Relaxed surfaces of Gd2O2Te (I4/mmm)

Miller indices refer to the conventional cell with roughly a = 4.0 Å, c = 12.5 Å. A slab's termination, or an adsorbate's site, needn't be the most stable one. Unless it was free, the lattice is the bulk crystal's, which may come from another functional.

A (102) slab (28 Gd, 28 O and 14 Te atoms), relaxed in r2SCAN:
70
Lattice="7.926 0 0 0 14.8999 0 0 0 27.1252" pbc="T T F"
O 3.971 10.969 7.625
O 7.925 10.806 7.661
Te 0.019 14.461 7.865
Gd 1.928 11.798 8.193
Gd 6.009 11.818 8.176
Gd 7.907 8.94 8.897
Gd 3.989 9.033 8.869
Te 5.909 6.464 9.012
O 5.93 2.694 9.309
O 1.984 2.718 9.39
O 1.979 9.95 9.377
O 5.955 10.002 9.402
Te 1.971 6.318 9.519
Gd 7.899 3.587 9.815
Gd 3.98 3.583 9.888
Gd 6 0.707 10.332
Gd 1.926 0.727 10.375
Te 3.97 13.026 10.413
O 3.973 1.614 10.954
O 7.914 1.673 11.016
O 7.922 9.04 11.114
O 3.969 9.089 11.083
Te 0.027 12.603 11.32
Gd 1.971 9.985 11.677
Gd 5.958 10.006 11.688
Gd 0.001 7.024 12.132
Gd 3.966 7.051 12.113
Te 5.959 4.395 12.432
O 5.959 0.521 12.647
O 1.969 0.55 12.713
O 1.981 8.004 12.749
O 5.946 8.016 12.724
Te 2.003 4.113 12.965
Gd 3.989 1.47 13.23
Gd 7.9 1.499 13.283
Gd 5.97 13.472 13.842
Gd 1.955 13.501 13.895
Te 3.942 10.859 14.16
O 3.963 6.967 14.377
O 7.925 6.956 14.401
O 3.975 14.422 14.413
O 7.912 14.45 14.478
Te 7.912 10.577 14.693
Gd 1.978 7.92 15.013
Gd 5.943 7.948 14.993
Gd 3.973 4.986 15.449
Gd 7.912 4.966 15.437
Te 5.918 2.369 15.805
O 1.975 5.883 16.042
O 5.949 5.932 16.011
O 5.957 13.299 16.109
O 1.972 13.358 16.171
Te 1.975 1.946 16.712
Gd 4.019 14.244 16.751
Gd 7.87 14.264 16.793
Gd 1.964 11.388 17.237
Gd 5.971 11.384 17.31
Te 3.973 8.653 17.607
O 3.966 5.022 17.748
O 7.915 4.97 17.723
O 3.96 12.253 17.735
O 0.015 12.278 17.816
Te 0.036 8.508 18.113
Gd 5.963 6.032 18.229
Gd 1.956 5.938 18.256
Gd 4.017 3.173 18.932
Gd 7.862 3.154 18.949
Te 5.925 0.51 19.26
O 1.974 4.003 19.5
O 5.945 4.165 19.464

A (103) slab (16 Gd, 16 O and 8 Te atoms), relaxed in r2SCAN:
40
Lattice="7.926 0 0 1.9815 8.6679 0 0 0 25.4748" pbc="T T F"
O 1.982 2.205 7.728
O 5.945 2.205 7.728
Gd 3.965 3.008 8.438
Gd 7.928 3.008 8.438
Te 1.982 6.016 8.39
Te 5.945 6.016 8.39
Gd 1.983 0.053 8.487
Gd 5.946 0.053 8.487
O 3.964 0.903 9.171
O 7.927 0.903 9.171
O 3.963 8.286 10.655
O 7.926 8.286 10.655
Te 1.982 3.229 11.242
Te 5.945 3.229 11.242
Gd 3.963 6.076 11.223
Gd 7.926 6.076 11.223
Gd 3.963 0.392 11.421
Gd 7.926 0.392 11.421
O 1.982 6.902 12.04
O 5.945 6.902 12.04
O 3.963 5.513 13.435
O 7.926 5.513 13.435
Gd 3.963 3.354 14.054
Gd 7.926 3.354 14.054
Te 1.981 0.518 14.232
Te 5.944 0.518 14.232
Gd 1.981 6.338 14.252
Gd 5.944 6.338 14.252
O 1.981 4.128 14.82
O 5.944 4.128 14.82
O 3.962 2.844 16.304
O 7.925 2.844 16.304
Gd 3.961 0.739 17.037
Gd 7.924 0.739 17.037
Gd 1.98 3.694 16.987
Gd 5.943 3.694 16.987
Te 3.963 6.398 17.085
Te 7.926 6.398 17.085
O 1.981 1.542 17.747
O 5.944 1.542 17.747

A (001) slab (8 Gd, 8 O and 4 Te atoms), relaxed in r2SCAN:
20
Lattice="5.6045 0 0 0 5.6045 0 0 0 27.9969" pbc="T T F"
Te 2.802 2.802 7.918
Gd 2.802 0 9.736
Gd 0 2.802 9.736
O 1.369 1.368 10.849
O 4.236 1.368 10.849
O 1.369 4.236 10.849
O 4.236 4.236 10.849
Gd 2.802 2.802 11.893
Gd 0 0 12.034
Te 2.802 0 13.998
Te 0 2.802 13.998
Gd 2.802 2.802 15.963
Gd 0 0 16.104
O 1.434 1.434 17.148
O 4.171 1.434 17.148
O 1.434 4.171 17.148
O 4.171 4.171 17.148
Gd 2.802 0 18.261
Gd 0 2.802 18.261
Te 0 0 20.079

A (215) slab (32 Gd, 32 O and 16 Te atoms), relaxed in r2SCAN with the first 32 atoms held:
80
Lattice="8.8915 0 0 0.06 15.3658 0 0 0 26.4198" pbc="T T F"
Te 2.649 7.655 11.034
Te 7.125 15.338 11.034
O 8.862 5.093 11.397
O 4.446 12.776 11.397
Gd 2.09 4.267 11.478
Gd 6.565 11.95 11.478
Gd 1.383 0.795 12.041
Gd 5.859 8.478 12.041
O 7.978 7.652 12.122
O 3.563 15.335 12.122
Te 5.299 5.09 12.485
Te 0.883 12.773 12.485
O 2.619 2.528 12.847
O 7.095 10.211 12.847
Gd 4.739 1.702 12.929
Gd 0.323 9.385 12.929
Gd 8.508 5.912 13.491
Gd 4.092 13.595 13.491
O 1.736 5.086 13.572
O 6.212 12.769 13.572
Te 7.948 2.524 13.935
Te 3.533 10.207 13.935
O 0.853 7.645 14.298
O 5.329 15.328 14.298
Gd 2.973 6.819 14.379
Gd 7.449 14.502 14.379
Gd 2.266 3.347 14.942
Gd 6.742 11.03 14.942
O 4.386 2.521 15.023
O 8.862 10.204 15.023
Te 6.182 7.642 15.385
Te 1.766 15.324 15.385
O 4.591 7.628 7.794
O 0.175 15.311 7.794
Gd 6.986 0.602 7.996
Gd 2.57 8.285 7.996
Te 1.775 5.195 8.178
Te 6.251 12.878 8.177
O 8.006 2.368 8.518
O 3.59 10.051 8.518
Gd 1.23 1.775 8.631
Gd 5.706 9.458 8.631
Te 4.429 2.315 9.203
Gd 5.008 5.958 9.193
Te 8.904 9.998 9.203
Gd 0.592 13.641 9.193
O 7.006 5.189 9.259
O 2.591 12.872 9.259
O 1.74 0.016 9.966
Gd 8.331 6.79 10.036
O 6.216 7.699 9.966
Gd 3.915 14.473 10.036
Gd 7.599 3.422 10.416
Gd 3.184 11.105 10.417
O 0.862 2.547 10.676
O 5.338 10.23 10.676
O 3.493 5.067 15.744
O 7.969 12.75 15.744
Gd 5.648 4.192 16.003
Gd 1.232 11.875 16.003
Gd 4.916 0.824 16.383
Gd 0.501 8.507 16.383
O 2.616 7.598 16.454
O 7.091 15.28 16.454
Gd 8.239 1.656 17.227
O 6.241 2.425 17.161
Te 8.819 5.299 17.217
Gd 3.824 9.339 17.227
O 1.825 10.108 17.161
Te 4.403 12.981 17.216
Gd 3.126 5.839 17.789
Gd 7.602 13.522 17.789
O 5.241 5.246 17.902
O 0.826 12.929 17.902
Te 2.581 2.419 18.242
Te 7.057 10.102 18.242
Gd 6.261 7.012 18.424
Gd 1.845 14.695 18.424
O 4.24 7.669 18.625
O 8.716 15.351 18.625

A (217) slab (36 Gd, 36 O and 18 Te atoms), relaxed in r2SCAN:
90
Lattice="8.8915 0 0 1.7663 17.6348 0 0 0 26.7535" pbc="T T F"
Te 7.832 16.207 7.828
O 1.795 1.647 7.986
O 2.631 10.557 8.115
Gd 4.823 17.564 8.386
Gd 8.578 0.766 8.501
Gd 3.765 8.777 8.464
Te 6.411 10.468 8.545
O 1.801 7.964 8.602
Gd 9.444 9.781 8.607
O 2.877 16.742 8.677
Te 5.385 2.303 8.971
O 0.801 5.111 9.201
O 1.703 13.941 9.289
Gd 2.06 3.323 9.377
Gd 2.907 12.213 9.56
Gd 8.471 13.495 9.74
Gd 7.632 4.484 9.816
O 8.894 2.587 9.872
Te 4.638 6.043 9.932
O 9.691 11.497 9.951
Te 5.244 14.391 10.285
O 8.108 0.028 10.526
Gd 1.253 6.863 10.46
Gd 2.195 15.693 10.517
O 8.926 8.859 10.561
Gd 7.735 17.029 10.941
O 8.01 6.308 11.13
Gd 6.802 8.24 11.083
O 8.924 15.114 11.172
Te 2.81 0.634 11.419
Te 3.556 9.513 11.493
O 7.979 12.563 11.808
Gd 8.441 1.759 11.932
O 7.226 3.718 11.85
Gd 9.211 10.674 11.987
Gd 5.086 3.017 12.219
Gd 5.882 11.927 12.332
O 6.335 1.139 12.404
O 7.115 9.991 12.465
Te 1.928 4.301 12.598
Te 2.582 13.031 12.839
O 7.152 16.199 13.011
O 6.263 7.384 13.115
Gd 7.523 5.501 13.224
Gd 8.39 14.314 13.226
Gd 4.138 6.69 13.53
Gd 5.037 15.511 13.528
O 5.398 4.807 13.638
O 6.275 13.626 13.742
Te 1.953 16.794 13.915
Te 0.842 7.89 14.155
O 4.546 2.199 14.288
O 5.326 11.051 14.349
Gd 5.779 0.264 14.421
Gd 6.575 9.174 14.535
Gd 2.45 1.517 14.767
Gd 3.219 10.432 14.821
O 4.435 8.472 14.903
O 5.449 17.263 14.945
Te 8.105 2.678 15.261
Te 8.851 11.557 15.334
O 3.651 5.883 15.623
O 4.504 14.712 15.581
Gd 4.859 3.951 15.671
Gd 5.692 12.796 15.813
O 2.735 3.331 16.193
O 3.553 12.163 16.227
Gd 2.341 14.132 16.236
Gd 1.517 5.328 16.293
Te 8.183 15.435 16.468
O 1.97 0.694 16.803
Te 7.023 6.148 16.821
Gd 4.029 7.707 16.938
O 2.767 9.604 16.881
Gd 4.957 16.331 17.014
Gd 10.521 17.613 17.194
Gd 9.601 8.868 17.377
O 2.832 15.884 17.465
O 1.968 7.08 17.552
Te 6.276 9.887 17.782
Gd 2.217 2.41 18.146
O 1.659 13.083 18.076
Te 5.25 1.723 18.208
O 0.969 4.227 18.152
Gd 7.896 3.413 18.289
Gd 3.083 11.425 18.253
Gd 8.604 12.262 18.367
O 9.03 1.633 18.639
O 9.866 10.544 18.768
Te 5.596 13.619 18.926

A (105) slab (20 Gd, 20 O and 10 Te atoms), relaxed in r2SCAN:
50
Lattice="7.926 0 0 -1.9815 11.7454 0 0 0 26.0226" pbc="T T F"
Te 5.954 8.914 7.568
O 1.963 1.753 8.31
O 5.982 1.752 8.307
Gd -0.119 11.279 8.527
Gd 4.099 11.279 8.522
Gd 3.977 2.288 9.172
Gd 0.012 2.433 9.219
O 1.99 11.71 9.218
O 0.006 0.188 9.509
Te 1.992 5.128 9.786
Te 5.949 5.02 9.89
O 0.007 10.08 10.4
O 3.969 10.075 10.391
Gd -0.058 7.728 10.474
Gd 4.032 7.733 10.461
O 1.986 8.382 11.314
Gd 1.991 10.631 11.318
O 5.949 8.393 11.447
Gd 5.948 10.634 11.415
Te 1.989 1.737 11.934
Te 5.913 1.692 11.949
Gd 3.967 4.503 12.524
O -0.006 6.757 12.491
O 3.974 6.765 12.47
Gd -0.009 4.504 12.606
Gd 1.991 7.332 13.417
O 1.988 5.079 13.531
Gd 5.94 7.333 13.499
O 5.934 5.071 13.552
Te -0.008 10.099 14.088
Te 3.995 10.144 14.073
Gd 3.96 1.202 14.608
O 3.958 3.443 14.576
Gd -0.01 1.205 14.704
O -0.005 3.455 14.708
Gd 2.039 4.108 15.548
O 1.975 1.756 15.623
O 5.938 1.761 15.631
Gd 5.875 4.103 15.562
Te 3.959 6.817 16.133
Te -0.011 6.708 16.237
O 1.975 11.648 16.514
O -0.009 0.126 16.805
Gd 1.969 9.403 16.803
Gd 5.931 9.548 16.851
Gd 2.101 0.557 17.496
Gd 5.809 0.557 17.501
O 0.019 10.083 17.713
O 3.926 10.084 17.716
Te 3.953 2.922 18.454

A (101) slab (12 Gd, 12 O and 6 Te atoms), relaxed in r2SCAN:
30
Lattice="6.9028 0 0 2.2752 7.5924 0 0 0 26.7226" pbc="T T F"
Te 9.036 7.55 7.903
O 3.4 1.074 8.687
O 4.756 4.753 8.683
Gd 6.116 6.531 8.93
Gd 4.96 2.55 9.063
Gd 3.124 5.336 10.138
Gd 1.813 1.453 10.182
O 3.395 3.107 10.522
O 4.657 6.902 10.563
Te 7.026 4.208 11.23
Te 5.743 0.491 11.572
O 2.289 1.365 12.42
O 3.512 5.177 12.424
Gd 3.847 2.953 12.76
Gd 5.089 6.783 12.783
Gd 0.676 1.832 13.94
Gd 1.918 5.662 13.963
O 2.254 3.438 14.299
O 3.476 7.25 14.303
Te 4.65 0.532 15.151
Te 5.642 4.407 15.493
O 1.108 1.713 16.16
O 2.37 5.508 16.2
Gd 3.952 7.162 16.54
Gd 2.642 3.279 16.585
Gd 7.708 6.065 17.659
Gd 6.552 2.084 17.793
O 7.912 3.862 18.04
O 2.365 7.541 18.035
Te 3.632 1.065 18.82

A (112) slab (8 Gd, 8 O and 4 Te atoms), relaxed in r2SCAN:
20
Lattice="5.6045 0 0 0 6.9028 0 0 0 24.7142" pbc="T T F"
Gd 2.802 4.12 8.099
Te 0 2.276 8.36
O 1.483 5.657 8.573
O 4.121 5.657 8.573
Gd 2.802 0.366 9.36
Gd 0 5.286 10.149
Te 2.802 3.381 11.097
O 1.405 6.86 11.085
O 4.2 6.86 11.085
Gd 0 1.536 11.882
Gd 2.802 6.427 12.832
O 1.397 1.103 13.629
O 4.207 1.103 13.629
Te 0 4.582 13.617
Gd 2.802 2.678 14.565
Gd 0 0.695 15.354
O 1.319 2.306 16.141
O 4.286 2.306 16.141
Te 2.802 5.688 16.354
Gd 0 3.843 16.615
